Relaxed structures: Imm2 Cu2SnTe3(101) on Fd-3m MgCu2(111)

3 cells of Cu2SnTe3(101) on 7 of MgCu2(111), with [3-1-3] along [2-31]; the film is strained by +0.7% and +0.5% in the plane and −0.3% along its normal. The learned potential PET-MAD placed the film on the substrate, for up to three pairs of terminations. DFT then relaxed up to 6 Å on each side of the interface, with the rest of the substrate held and the rest of the film rigid, and the same atoms of each slab alone.

The interface (108 Cu, 42 Mg, 12 Sn and 36 Te atoms), relaxed in r2SCAN+rVV10:
198
Lattice="-2.4536 12.7491 0 -9.8142 -8.4994 0 0 0 38.4" pbc="T T F"
Mg -7.364 -4.25 7.592
Mg -9.817 -0.001 7.592
Mg -4.91 -0.001 7.592
Mg -0.003 0 7.592
Mg -7.364 4.249 7.592
Mg -2.457 4.249 7.592
Mg -4.91 8.499 7.592
Cu -9.815 -5.665 8.009
Cu -7.362 -1.416 8.009
Cu -2.455 -1.416 8.009
Cu -9.815 2.834 8.009
Cu -4.908 2.834 8.009
Cu -7.362 7.084 8.009
Cu -2.455 7.084 8.009
Mg -9.816 -2.834 8.523
Mg -4.909 -2.834 8.523
Mg -7.362 1.415 8.523
Mg -2.455 1.415 8.523
Mg -9.816 5.665 8.523
Mg -4.909 5.665 8.523
Mg -2.455 9.915 8.523
Cu -9.816 -7.082 10.001
Cu -8.59 -4.958 10.002
Cu -6.136 -4.961 10
Cu -7.362 -2.832 10.001
Cu -11.044 -0.708 10.002
Cu -8.589 -0.712 10
Cu -6.136 -0.708 10.002
Cu -3.682 -0.712 10
Cu -1.229 -0.708 10.002
Cu -9.816 1.418 10.001
Cu -4.909 1.418 10.001
Cu -11.043 3.538 10
Cu -8.59 3.542 10.002
Cu -6.136 3.538 10
Cu -3.683 3.542 10.002
Cu -1.228 3.538 10
Cu -7.362 5.667 10.001
Cu -2.455 5.667 10.001
Cu -6.136 7.792 10.002
Cu -3.682 7.788 10
Cu -4.909 9.917 10.001
Mg -9.815 -2.834 11.519
Mg -4.908 -2.834 11.519
Mg -7.361 1.416 11.519
Mg -2.454 1.416 11.519
Mg -9.815 5.665 11.519
Mg -4.908 5.665 11.519
Mg -2.454 9.915 11.519
Cu -7.362 -4.25 11.991
Cu -9.815 -0.001 11.991
Cu -4.908 -0.001 11.991
Cu -0.001 -0.001 11.991
Cu -7.362 4.249 11.991
Cu -2.455 4.249 11.991
Cu -4.908 8.499 11.991
Mg -9.814 -5.666 12.474
Mg -7.361 -1.417 12.474
Mg -2.454 -1.417 12.474
Mg -9.814 2.833 12.474
Mg -4.907 2.833 12.474
Mg -7.361 7.083 12.474
Mg -2.454 7.083 12.474
Cu -7.372 -5.674 13.993
Cu -8.597 -3.542 13.982
Cu -6.131 -3.543 13.969
Cu -9.821 -1.416 13.971
Cu -4.907 -1.418 13.971
Cu -11.026 0.711 13.967
Cu -8.59 0.706 13.982
Cu -6.124 0.716 13.964
Cu -3.676 0.71 13.987
Cu -1.225 0.711 14.004
Cu -7.363 2.83 13.983
Cu -2.446 2.827 14.014
Cu -3.678 4.947 13.967
Cu -11.049 4.958 13.995
Cu -8.588 4.955 13.994
Cu -6.133 4.956 13.981
Cu -1.235 4.958 14.01
Cu -4.897 7.082 13.968
Cu -6.127 9.196 13.966
Cu -3.668 9.204 13.986
Cu -2.447 11.34 13.979
Mg -2.442 -1.407 15.447
Mg -9.848 -5.66 15.506
Mg -7.401 -1.383 15.47
Mg -4.878 2.836 15.471
Mg -9.834 2.864 15.519
Mg -7.356 7.073 15.485
Mg -2.435 7.093 15.526
Cu -4.885 -2.864 15.948
Cu -4.872 5.685 15.944
Cu -2.371 9.921 15.944
Cu -9.828 -2.786 15.997
Cu -7.353 1.384 15.955
Cu -2.461 1.366 16.036
Cu -9.834 5.629 16.001
Mg -7.368 -4.222 16.402
Mg -4.907 -0.011 16.454
Mg -7.343 4.273 16.504
Mg -4.95 8.486 16.47
Mg -9.8 0.034 16.649
Mg -2.445 4.249 16.604
Mg -9.805 -8.466 16.684
Cu -6.146 -2.114 17.797
Cu -4.816 4.192 17.841
Cu -3.748 10.586 17.751
Cu -8.596 -6.218 17.884
Cu -3.71 -2.077 17.913
Cu -6.078 2.077 17.855
Cu -8.554 2.267 17.853
Cu -3.696 6.422 17.927
Cu -8.583 6.469 17.893
Cu -2.496 8.533 17.905
Cu -9.823 -4.188 18.015
Cu -8.586 -2.127 17.967
Cu -7.387 0.033 18.025
Cu -2.424 -0.035 18.038
Cu -11.046 2.183 18.008
Cu -1.268 2.199 17.976
Cu -6.177 6.31 17.953
Cu -1.251 6.447 17.976
Cu -7.338 8.502 17.996
Cu -3.704 2.024 18.063
Cu -9.785 4.329 18.101
Cu -7.384 -4.128 18.976
Cu -4.989 -0.209 19.101
Cu -6.831 4.032 19.165
Sn -5.024 8.632 19.538
Cu -2.912 11.822 19.608
Cu -9.835 6.295 20.005
Cu -2.588 7.227 20.01
Te -7.105 -1.645 20.1
Sn -8.804 1.098 20.133
Te -9.826 -7.019 20.221
Sn -2.612 3.38 20.154
Te -4.824 5.507 20.189
Te -10.439 -2.917 20.426
Te -2.941 -1.177 20.422
Te -5.38 1.961 20.395
Te -8.816 4.048 20.638
Te -8.016 7.885 20.63
Te -1.865 9.652 20.574
Sn -4.966 7.6 22.65
Sn -7.448 0.508 22.762
Cu -4.067 3.075 22.77
Cu -6.514 -3.967 22.998
Sn -9.814 -6.683 23.081
Cu -10.575 -2.468 23.059
Cu -3.175 -1.066 23.082
Cu -11.447 1.699 23.103
Cu -8.059 4.613 23.112
Te -5.621 -1.63 23.651
Te -3.195 5.434 23.673
Te -10.467 3.955 23.759
Te -8.884 -4.214 23.94
Te -9.94 -0.153 23.937
Te -2.579 1.263 23.937
Te -6.43 2.868 23.94
Te -7.487 6.93 23.937
Te -3.977 9.951 23.94
Cu -8.848 -4.404 26.498
Cu -9.752 -0.242 26.488
Cu -2.392 1.174 26.488
Cu -6.395 2.679 26.498
Cu -7.299 6.84 26.488
Cu -3.941 9.762 26.498
Sn -5.694 -1.521 26.568
Sn -10.601 4.145 26.568
Sn -3.24 5.562 26.568
Te -8.799 2.059 27.244
Te -1.439 3.476 27.244
Te -6.346 9.142 27.244
Te -7.214 -6.133 27.436
Te -8.276 -2.095 27.435
Te -0.915 -0.679 27.435
Te -4.76 0.95 27.436
Te -5.822 4.987 27.435
Te -2.307 8.033 27.436
Cu -8.1 -2.062 30.01
Cu -4.824 0.772 30.012
Cu -5.646 5.021 30.01
Cu -9.731 6.438 30.012
Cu -2.37 7.854 30.012
Cu -3.192 12.104 30.01
Sn -8.911 2.181 30.148
Sn -1.551 3.598 30.148
Sn -6.458 9.264 30.148
Te -9.62 -6.916 30.906
Te -6.624 -3.982 30.894
Te -10.498 -2.384 30.899
Te -3.137 -0.967 30.899
Te -7.166 0.166 30.906
Te -11.531 1.684 30.894
Te -4.17 3.1 30.894
Te -8.044 4.699 30.899
Te -4.713 7.249 30.906

The strained slab of Imm2 Cu2SnTe3(101) alone (24 Cu, 12 Sn and 36 Te atoms), relaxed in r2SCAN+rVV10:
72
Lattice="-2.4536 12.7491 0 -9.8142 -8.4994 0 0 0 25.6" pbc="T T F"
Sn -4.101 -3.328 6.803
Sn -9.008 2.338 6.804
Sn -1.647 3.754 6.805
Cu -7.242 -6.252 8.043
Cu -8.119 -2.026 8.05
Cu -0.758 -0.61 8.049
Cu -4.789 0.831 8.044
Cu -5.665 5.057 8.049
Cu -2.336 7.914 8.044
Te -9.705 -6.765 8.096
Te -7.252 0.318 8.097
Te -4.798 7.401 8.097
Te -6.495 -3.902 8.306
Te -10.554 -2.478 8.315
Te -3.193 -1.062 8.314
Te -11.402 1.764 8.307
Te -4.042 3.181 8.307
Te -8.101 4.604 8.314
Sn -9.818 -6.638 10.912
Cu -6.514 -3.922 10.863
Cu -10.52 -2.443 10.875
Cu -3.159 -1.027 10.875
Sn -7.365 0.445 10.912
Cu -11.421 1.744 10.863
Cu -4.06 3.161 10.863
Cu -8.066 4.639 10.875
Sn -4.911 7.528 10.912
Te -5.545 -1.66 11.616
Te -10.452 4.006 11.616
Te -3.092 5.423 11.616
Te -8.88 -4.183 11.829
Te -9.936 -0.122 11.825
Te -2.576 1.295 11.825
Te -6.427 2.9 11.829
Te -7.483 6.961 11.825
Te -3.973 9.982 11.829
Cu -8.845 -4.373 14.387
Cu -9.749 -0.211 14.376
Cu -2.388 1.206 14.376
Cu -6.391 2.71 14.387
Cu -7.295 6.872 14.376
Cu -3.938 9.793 14.387
Sn -5.69 -1.49 14.457
Sn -10.597 4.176 14.457
Sn -3.237 5.593 14.457
Te -8.796 2.09 15.133
Te -1.435 3.507 15.133
Te -6.342 9.173 15.133
Te -7.21 -6.102 15.325
Te -8.272 -2.064 15.323
Te -0.912 -0.648 15.323
Te -4.756 0.981 15.325
Te -5.819 5.019 15.323
Te -2.303 8.064 15.325
Cu -7.274 -6.28 17.9
Cu -8.096 -2.031 17.899
Cu -0.735 -0.614 17.899
Cu -4.82 0.803 17.9
Cu -5.642 5.052 17.899
Cu -2.367 7.886 17.9
Sn -4.001 -3.454 18.036
Sn -8.908 2.212 18.036
Sn -1.547 3.629 18.036
Te -9.616 -6.885 18.794
Te -6.62 -3.951 18.783
Te -10.494 -2.352 18.788
Te -3.133 -0.936 18.788
Te -7.162 0.198 18.794
Te -11.527 1.715 18.783
Te -4.166 3.132 18.783
Te -8.04 4.731 18.788
Te -4.709 7.28 18.794

The interface (108 Cu, 42 Mg, 12 Sn and 36 Te atoms), relaxed in r2SCAN+rVV10:
198
Lattice="-2.4536 12.7491 0 -9.8142 -8.4994 0 0 0 38.4" pbc="T T F"
Cu -9.814 -5.665 7.147
Cu -7.361 -1.415 7.147
Cu -2.454 -1.415 7.147
Cu -9.814 2.834 7.147
Cu -4.907 2.834 7.147
Cu -7.361 7.084 7.147
Cu -2.454 7.084 7.147
Mg -9.815 -2.835 7.625
Mg -4.908 -2.835 7.625
Mg -7.362 1.415 7.625
Mg -2.454 1.415 7.625
Mg -9.815 5.664 7.625
Mg -4.908 5.664 7.625
Mg -2.454 9.914 7.625
Cu -9.82 -7.083 9.069
Cu -8.588 -4.958 9.072
Cu -6.136 -4.955 9.068
Cu -7.367 -2.834 9.069
Cu -11.041 -0.709 9.072
Cu -8.59 -0.705 9.068
Cu -6.134 -0.709 9.072
Cu -3.683 -0.705 9.068
Cu -1.227 -0.709 9.072
Cu -9.82 1.416 9.069
Cu -4.913 1.416 9.069
Cu -11.043 3.545 9.068
Cu -8.588 3.541 9.072
Cu -6.136 3.545 9.068
Cu -3.681 3.541 9.072
Cu -1.229 3.545 9.068
Cu -7.367 5.666 9.069
Cu -2.459 5.666 9.069
Cu -6.134 7.791 9.072
Cu -3.683 7.794 9.068
Cu -4.913 9.915 9.069
Mg -9.815 -2.837 10.589
Mg -4.908 -2.837 10.589
Mg -7.361 1.413 10.589
Mg -2.454 1.413 10.589
Mg -9.815 5.663 10.589
Mg -4.908 5.663 10.589
Mg -2.454 9.912 10.589
Cu -7.361 -4.249 11.047
Cu -9.815 0.001 11.047
Cu -4.907 0.001 11.047
Cu 0 0.001 11.047
Cu -7.361 4.25 11.047
Cu -2.454 4.25 11.047
Cu -4.907 8.5 11.047
Mg -9.814 -5.67 11.562
Mg -7.36 -1.42 11.562
Mg -2.453 -1.42 11.562
Mg -9.814 2.83 11.562
Mg -4.906 2.83 11.562
Mg -7.36 7.079 11.562
Mg -2.453 7.079 11.562
Cu -7.346 -5.672 13.036
Cu -8.573 -3.545 13.043
Cu -6.121 -3.535 13.045
Cu -11.023 0.707 13.029
Cu -8.58 0.702 13.045
Cu -1.226 0.712 13.042
Cu -2.444 2.839 13.046
Cu -8.576 4.944 13.038
Cu -11.034 4.959 13.032
Cu -6.118 4.955 13.042
Cu -1.222 4.959 13.046
Cu -4.903 7.092 13.042
Cu -3.675 9.21 13.034
Cu -2.454 11.333 13.04
Cu -9.798 -1.412 13.052
Cu -4.893 -1.41 13.06
Cu -6.12 0.711 13.085
Cu -3.675 0.725 13.076
Cu -7.352 2.83 13.063
Cu -3.667 4.964 13.062
Cu -6.127 9.22 13.051
Mg -9.808 -5.665 14.538
Mg -7.34 -1.395 14.543
Mg -9.81 2.789 14.543
Mg -7.328 7.074 14.516
Mg -2.421 7.087 14.541
Mg -2.466 -1.396 14.553
Mg -4.883 2.822 14.562
Cu -9.808 -2.85 15.022
Cu -9.804 5.637 15.017
Cu -4.877 5.694 15.045
Cu -2.435 9.898 15.014
Cu -4.911 -2.82 15.079
Cu -7.402 1.395 15.086
Cu -2.393 1.473 15.078
Mg -9.808 -8.491 15.508
Mg -7.31 -4.264 15.508
Mg -7.358 4.223 15.531
Mg -4.899 8.518 15.531
Mg -4.905 -0.005 15.589
Mg -9.797 -0.008 15.727
Mg -2.409 4.236 15.661
Cu -8.506 -2.171 16.909
Cu -4.99 4.202 16.909
Cu -8.546 6.353 16.91
Cu -2.475 8.437 16.937
Cu -8.552 -6.409 16.984
Cu -9.686 -4.302 16.985
Cu -10.975 -2.145 17.028
Cu -2.419 0.027 17.007
Cu -11.034 2.181 16.96
Cu -9.783 4.211 16.992
Cu -6.095 6.345 17.037
Cu -7.312 8.463 16.998
Cu -3.701 10.649 16.962
Cu -3.68 -2.08 17.078
Cu -7.337 -0.039 17.134
Cu -8.595 2.098 17.143
Cu -6.15 2.105 17.096
Cu -3.692 2.157 17.051
Cu -3.605 6.26 17.079
Cu -6.158 -2.158 17.157
Cu -1.167 2.172 17.159
Mg -7.386 -4.369 18.521
Mg -4.888 0.263 18.544
Mg -12.208 4.271 18.502
Mg -4.839 8.312 18.489
Mg -7.554 4.134 18.573
Mg -1.509 4.608 18.994
Cu -2.383 7.207 19.009
Cu -2.413 -1.25 19.057
Cu -9.46 -5.912 19.248
Cu -9.937 2.914 19.153
Sn -2.358 9.845 19.204
Cu -7.421 1.423 19.274
Te -7.45 6.875 19.292
Mg -8.214 -1.398 19.375
Sn -4.375 4.146 19.357
Sn -4.772 -2.621 19.466
Te -2.35 1.476 19.51
Te -9.648 0.727 20.641
Te -10.478 5.014 20.627
Te -9.113 -3.741 20.764
Te -6.012 -0.525 21.001
Te -6.444 3.179 20.972
Te -3.766 6.502 21.001
Cu -5.912 8.184 20.98
Te -4.421 10.275 21.238
Sn -2.56 2.356 23.021
Sn -7.391 7.969 23.133
Cu -10.506 5.054 23.281
Cu -9.016 -3.607 23.368
Cu -5.633 -0.621 23.532
Sn -9.79 0.809 23.511
Cu -6.52 3.575 23.515
Cu -3.19 6.438 23.518
Cu -4.009 10.782 23.719
Te -8.029 -1.346 24.142
Te -0.674 0.363 24.112
Te -5.643 5.887 24.191
Te -7.494 -5.395 24.347
Te -5.041 1.688 24.347
Te -2.587 8.771 24.347
Te -3.984 -2.373 24.35
Te -8.892 3.293 24.35
Te -1.531 4.71 24.35
Cu -7.306 -5.484 26.898
Cu -3.949 -2.563 26.908
Cu -4.853 1.599 26.898
Cu -8.856 3.104 26.908
Cu -1.495 4.52 26.908
Cu -2.399 8.682 26.898
Sn -8.155 -1.096 26.979
Sn -0.794 0.32 26.979
Sn -5.701 5.986 26.979
Te -6.354 -3.182 27.655
Te -11.261 2.484 27.655
Te -3.9 3.901 27.655
Te -9.675 -5.708 27.847
Te -10.737 -1.671 27.845
Te -3.377 -0.254 27.845
Te -7.221 1.375 27.847
Te -8.284 5.412 27.845
Te -4.768 8.457 27.847
Cu -9.739 -5.886 30.422
Cu -10.561 -1.637 30.42
Cu -3.2 -0.221 30.42
Cu -7.285 1.196 30.422
Cu -8.107 5.446 30.42
Cu -4.832 8.279 30.422
Sn -6.466 -3.06 30.558
Sn -11.373 2.606 30.558
Sn -4.012 4.022 30.558
Te -9.085 -3.558 31.304
Te -5.598 -0.542 31.31
Te -9.627 0.591 31.316
Te -2.267 2.008 31.316
Te -6.631 3.525 31.304
Te -10.505 5.124 31.31
Te -3.144 6.54 31.31
Te -7.174 7.674 31.316
Te -4.178 10.608 31.304

The interface (108 Cu, 42 Mg, 12 Sn and 36 Te atoms), relaxed in r2SCAN+rVV10:
198
Lattice="-2.4536 12.7491 0 -9.8142 -8.4994 0 0 0 38.4" pbc="T T F"
Cu -8.572 -6.385 7.457
Cu -9.817 -4.228 7.456
Cu -4.91 -4.228 7.456
Cu -11.025 -2.136 7.457
Cu -8.607 -2.135 7.457
Cu -6.118 -2.136 7.457
Cu -3.7 -2.135 7.457
Cu -7.363 0.022 7.456
Cu -2.456 0.022 7.456
Cu -11.061 2.115 7.457
Cu -8.572 2.114 7.457
Cu -6.153 2.115 7.457
Cu -3.665 2.114 7.457
Cu -1.246 2.115 7.457
Cu -9.817 4.271 7.456
Cu -4.91 4.271 7.456
Cu -8.607 6.364 7.457
Cu -6.118 6.364 7.457
Cu -3.7 6.364 7.457
Cu -2.456 8.521 7.456
Cu -3.665 10.613 7.457
Mg -7.362 -4.251 8.747
Mg -9.815 -0.001 8.747
Mg -4.908 -0.001 8.747
Mg -0.001 -0.001 8.747
Mg -7.362 4.248 8.747
Mg -2.455 4.248 8.747
Mg -4.908 8.498 8.747
Cu -9.815 -5.665 9.37
Cu -7.361 -1.416 9.37
Cu -2.454 -1.416 9.37
Cu -9.815 2.834 9.37
Cu -4.908 2.834 9.37
Cu -7.361 7.084 9.37
Cu -2.454 7.084 9.37
Mg -9.814 -2.835 9.871
Mg -4.907 -2.835 9.871
Mg -7.361 1.415 9.871
Mg -2.453 1.415 9.871
Mg -9.814 5.664 9.871
Mg -4.907 5.664 9.871
Mg -2.453 9.914 9.871
Cu -9.814 -7.085 11.339
Cu -8.584 -4.955 11.338
Cu -6.136 -4.957 11.339
Cu -7.36 -2.835 11.339
Cu -11.037 -0.705 11.338
Cu -8.589 -0.707 11.339
Cu -6.13 -0.705 11.338
Cu -3.682 -0.707 11.339
Cu -1.223 -0.705 11.338
Cu -9.814 1.415 11.339
Cu -4.907 1.415 11.339
Cu -11.043 3.543 11.339
Cu -8.584 3.545 11.338
Cu -6.136 3.543 11.339
Cu -3.677 3.544 11.338
Cu -1.229 3.543 11.339
Cu -7.36 5.664 11.339
Cu -2.453 5.664 11.339
Cu -6.13 7.794 11.338
Cu -3.682 7.793 11.339
Cu -4.907 9.914 11.339
Mg -9.809 -2.828 12.831
Mg -2.442 1.417 12.842
Mg -4.912 5.666 12.824
Mg -4.911 -2.83 12.851
Mg -7.368 1.419 12.851
Mg -9.805 5.668 12.867
Mg -2.441 9.927 12.865
Cu -7.351 -4.283 13.335
Cu -9.81 0.044 13.341
Cu -4.892 0.009 13.319
Cu -12.227 4.235 13.349
Cu -7.379 4.238 13.345
Cu -2.471 4.236 13.314
Cu -4.902 8.529 13.317
Mg -9.8 -5.672 13.802
Mg -7.364 -1.417 13.819
Mg -2.444 -1.414 13.811
Mg -9.807 2.839 13.823
Mg -4.907 2.827 13.78
Mg -7.36 7.083 13.819
Mg -2.453 7.081 13.78
Cu -4.902 7.08 15.239
Cu -8.583 -3.543 15.302
Cu -6.143 -3.537 15.327
Cu -9.84 -1.397 15.29
Cu -4.913 -1.404 15.304
Cu -6.136 0.689 15.305
Cu -3.658 0.694 15.324
Cu -1.187 0.711 15.309
Cu -2.446 2.809 15.3
Cu -6.126 4.939 15.292
Cu -3.706 4.938 15.31
Cu -1.225 4.946 15.258
Cu -6.131 9.213 15.327
Cu -3.682 9.233 15.335
Cu -7.326 -5.672 15.402
Cu -11.029 0.722 15.398
Cu -8.578 0.71 15.39
Cu -7.356 2.819 15.364
Cu -11.005 4.942 15.414
Cu -8.568 4.943 15.401
Cu -2.429 11.342 15.4
Mg -9.722 -5.673 16.728
Mg -9.769 2.8 16.741
Mg -4.895 2.783 16.709
Mg -2.509 7.093 16.683
Mg -7.416 -1.361 16.782
Mg -2.403 -1.405 16.765
Mg -7.367 7.039 16.775
Cu -9.858 -2.81 17.223
Cu -4.926 -2.807 17.273
Cu -2.389 1.374 17.323
Cu -5.028 5.71 17.28
Cu -7.209 1.47 17.401
Cu -2.504 9.879 17.417
Cu -9.765 5.683 17.474
Mg -2.372 4.165 17.57
Mg -4.78 -0.031 17.749
Mg -4.98 8.474 17.69
Mg -7.367 -4.14 17.784
Mg -9.988 -0.039 17.885
Mg -7.263 4.152 17.905
Mg -12.165 4.281 17.859
Cu -8.514 -6.02 19.337
Cu -2.113 -0.106 19.271
Cu -5.62 1.98 19.275
Sn -3.551 6.042 19.337
Cu -9.131 -2.141 19.36
Cu -6.409 6.207 19.359
Te -7.559 -0.033 19.457
Te -1.221 2.409 19.504
Cu -2.976 8.709 19.492
Sn -5.327 -2.438 19.734
Sn -9.614 2.59 19.823
Te -8.923 5.456 20.188
Te -2.752 11.136 20.34
Te -5.692 8.415 20.545
Te -5.28 4.119 20.621
Te -7.803 -3.798 20.692
Te -11.152 -1.363 20.726
Te -4.172 0.15 20.672
Sn -8.625 1.625 22.694
Sn -1.188 2.948 22.763
Cu -2.73 11.264 23.041
Cu -9.172 5.656 23.065
Cu -7.637 -2.864 23.165
Cu -4.36 -0.007 23.238
Cu -5.208 4.149 23.156
Cu -1.801 7.096 23.228
Sn -5.985 8.497 23.349
Te -9.185 -7.637 23.692
Te -6.812 -0.517 23.722
Te -4.168 6.384 23.803
Te -6.155 -4.762 24.007
Te -10.006 -3.157 24.01
Te -2.646 -1.74 24.01
Te -11.062 0.904 24.007
Te -3.702 2.321 24.007
Te -7.553 3.926 24.01
Sn -9.27 -7.546 26.638
Cu -5.968 -4.851 26.557
Cu -9.971 -3.346 26.568
Cu -2.61 -1.93 26.568
Sn -6.816 -0.464 26.638
Cu -10.875 0.815 26.557
Cu -3.514 2.232 26.557
Cu -7.517 3.736 26.568
Sn -4.363 6.619 26.638
Te -5.015 -2.549 27.314
Te -9.922 3.117 27.314
Te -2.561 4.533 27.314
Te -8.336 -5.075 27.506
Te -9.398 -1.038 27.505
Te -2.038 0.379 27.505
Te -5.882 2.007 27.506
Te -6.945 6.045 27.505
Te -3.429 9.09 27.506
Cu -8.4 -5.254 30.081
Cu -9.222 -1.004 30.08
Cu -1.861 0.412 30.08
Cu -5.946 1.829 30.081
Cu -6.768 6.079 30.08
Cu -3.493 8.912 30.081
Sn -5.127 -2.428 30.218
Sn -10.034 3.239 30.218
Sn -2.673 4.655 30.218
Te -7.746 -2.925 30.964
Te -4.259 0.091 30.969
Te -8.288 1.224 30.976
Te -0.928 2.64 30.976
Te -5.292 4.158 30.964
Te -9.166 5.757 30.969
Te -1.806 7.173 30.969
Te -5.835 8.307 30.976
Te -2.839 11.241 30.964
